Relaxed surfaces of ScZr3C2NO (Pm)

Miller indices refer to the conventional cell with roughly a = 5.7 Å, b = 3.3 Å, c = 5.7 Å, beta = 109.5°. A slab's termination, or an adsorbate's site, needn't be the most stable one. Unless it was free, the lattice is the bulk crystal's, which may come from another functional.

A (111) slab (8 C, 4 N, 4 O, 4 Sc and 12 Zr atoms), relaxed in r2SCAN with the first 16 atoms held:
32
Lattice="6.5491 0 0 0.0087 6.5586 0 0 0 22.0118" pbc="T T F"
N 2.461 0.816 9.848
O 5.72 0.819 9.835
Zr 0.853 2.509 9.83
Sc 4.076 2.477 9.816
C 2.455 4.1 9.837
C 5.743 4.101 9.846
Zr 0.847 5.706 9.881
Zr 4.067 5.694 9.85
Sc 2.441 4.112 12.131
Zr 5.768 4.144 12.145
Zr 2.423 0.771 12.166
Zr 5.752 0.782 12.196
N 0.826 2.451 12.163
O 4.085 2.454 12.151
C 0.82 5.735 12.153
C 4.108 5.736 12.162
C 0.834 2.446 7.526
C 4.085 2.448 7.541
N 4.106 5.747 7.55
Sc 5.702 0.845 7.625
Zr 2.489 4.06 7.62
O 0.797 5.765 7.569
Zr 2.491 0.868 7.674
Zr 5.701 4.068 7.651
Zr 0.791 2.437 14.325
Zr 4.124 2.415 14.354
O 2.458 4.081 14.408
Sc 0.813 5.742 14.388
Zr 4.121 5.772 14.353
C 2.485 0.862 14.501
C 5.707 0.858 14.464
N 5.719 4.06 14.48

A (111) slab (8 C, 4 N, 4 O, 4 Sc and 12 Zr atoms), relaxed in r2SCAN with the first 16 atoms held:
32
Lattice="6.5491 0 0 0.0087 6.5586 0 0 0 22.0118" pbc="T T F"
C 2.485 0.862 6.261
C 5.707 0.858 6.297
N 5.719 4.06 6.281
Zr 0.791 2.437 6.437
Zr 4.124 2.415 6.408
O 2.458 4.081 6.354
Sc 0.813 5.742 6.374
Zr 4.121 5.772 6.409
Zr 2.423 0.771 8.596
Zr 5.752 0.782 8.566
N 0.826 2.451 8.598
O 4.085 2.454 8.611
Sc 2.441 4.112 8.631
Zr 5.768 4.144 8.616
C 0.82 5.735 8.609
C 4.108 5.736 8.6
Zr 0.844 2.507 10.888
Sc 4.078 2.484 10.902
Zr 0.844 5.702 10.865
Zr 4.071 5.693 10.883
N 2.472 0.826 10.986
O 5.717 0.813 11.01
C 2.457 4.093 10.963
C 5.731 4.084 10.964
Zr 2.493 0.872 13.106
Zr 5.698 4.062 13.127
Sc 5.703 0.843 13.151
C 0.835 2.45 13.238
C 4.083 2.452 13.223
Zr 2.487 4.059 13.152
N 4.102 5.742 13.216
O 0.797 5.764 13.187

A (111) slab with H added as an adsorbate (8 C, 1 H, 4 N, 4 O, 4 Sc and 12 Zr atoms), relaxed in r2SCAN with the first 16 atoms held:
33
Lattice="6.5491 0 0 0.0087 6.5586 0 0 0 22.0118" pbc="T T F"
C 0.834 2.446 6.276
C 4.085 2.448 6.291
N 4.106 5.747 6.3
O 0.797 5.765 6.319
Sc 5.702 0.845 6.375
Zr 2.491 0.868 6.424
Zr 2.489 4.06 6.37
Zr 5.701 4.068 6.401
N 2.461 0.816 8.598
O 5.72 0.819 8.585
Zr 0.853 2.509 8.58
Sc 4.076 2.477 8.566
C 2.455 4.1 8.587
C 5.743 4.101 8.596
Zr 0.847 5.706 8.631
Zr 4.067 5.694 8.6
Zr 2.438 0.77 10.902
Zr 5.742 0.776 10.933
O 4.091 2.446 10.875
Sc 2.457 4.101 10.883
Zr 5.758 4.134 10.885
C 0.817 5.738 10.926
N 0.825 2.444 10.993
C 4.105 5.734 10.968
Zr 0.794 2.416 13.11
O 2.462 4.061 13.12
Sc 0.822 5.723 13.15
Zr 4.124 5.751 13.136
C 2.479 0.837 13.227
C 5.708 0.841 13.201
N 5.728 4.05 13.181
Zr 4.108 2.416 13.473
H 3.964 2.785 15.321

A (111) slab with H added as an adsorbate (8 C, 1 H, 4 N, 4 O, 4 Sc and 12 Zr atoms), relaxed in r2SCAN with the first 16 atoms held:
33
Lattice="6.5491 0 0 0.0087 6.5586 0 0 0 22.0118" pbc="T T F"
C 2.485 0.862 6.261
C 5.707 0.858 6.297
N 5.719 4.06 6.281
Zr 0.791 2.437 6.437
Zr 4.124 2.415 6.408
O 2.458 4.081 6.354
Sc 0.813 5.742 6.374
Zr 4.121 5.772 6.409
Zr 2.423 0.771 8.596
Zr 5.752 0.782 8.566
N 0.826 2.451 8.598
O 4.085 2.454 8.611
Sc 2.441 4.112 8.631
Zr 5.768 4.144 8.616
C 0.82 5.735 8.609
C 4.108 5.736 8.6
Zr 0.877 2.5 10.924
Sc 4.059 2.474 10.942
Zr 0.853 5.697 10.87
Zr 4.054 5.693 10.905
N 2.465 0.823 11.031
O 5.712 0.83 10.977
C 2.454 4.097 10.998
C 5.73 4.072 10.951
O 0.653 5.802 13.026
Sc 5.704 0.839 13.143
Zr 5.702 4.084 13.11
N 4.221 5.762 13.093
Zr 2.494 0.823 13.252
C 0.866 2.466 13.254
C 4.067 2.463 13.266
Zr 2.493 4.101 13.296
H 2.347 5.756 14.717

A (111) slab (8 C, 4 N, 4 O, 4 Sc and 12 Zr atoms), relaxed in r2SCAN with the first 16 atoms held:
32
Lattice="6.5491 0 0 0.0087 6.5586 0 0 0 22.0118" pbc="T T F"
C 0.834 2.446 6.276
C 4.085 2.448 6.291
N 4.106 5.747 6.3
O 0.797 5.765 6.319
Sc 5.702 0.845 6.375
Zr 2.491 0.868 6.424
Zr 2.489 4.06 6.37
Zr 5.701 4.068 6.401
N 2.461 0.816 8.598
O 5.72 0.819 8.585
Zr 0.853 2.509 8.58
Sc 4.076 2.477 8.566
C 2.455 4.1 8.587
C 5.743 4.101 8.596
Zr 0.847 5.706 8.631
Zr 4.067 5.694 8.6
Zr 2.406 0.753 10.877
Zr 5.774 0.759 10.898
Sc 2.43 4.136 10.881
Zr 5.782 4.162 10.873
C 0.827 5.731 10.941
N 0.832 2.456 10.989
O 4.082 2.464 11.006
C 4.104 5.735 10.961
Zr 0.793 2.429 13.097
Zr 4.123 2.409 13.125
Zr 4.125 5.772 13.117
C 5.71 0.851 13.204
O 2.46 4.078 13.165
N 5.721 4.056 13.236
Sc 0.816 5.74 13.157
C 2.486 0.853 13.258
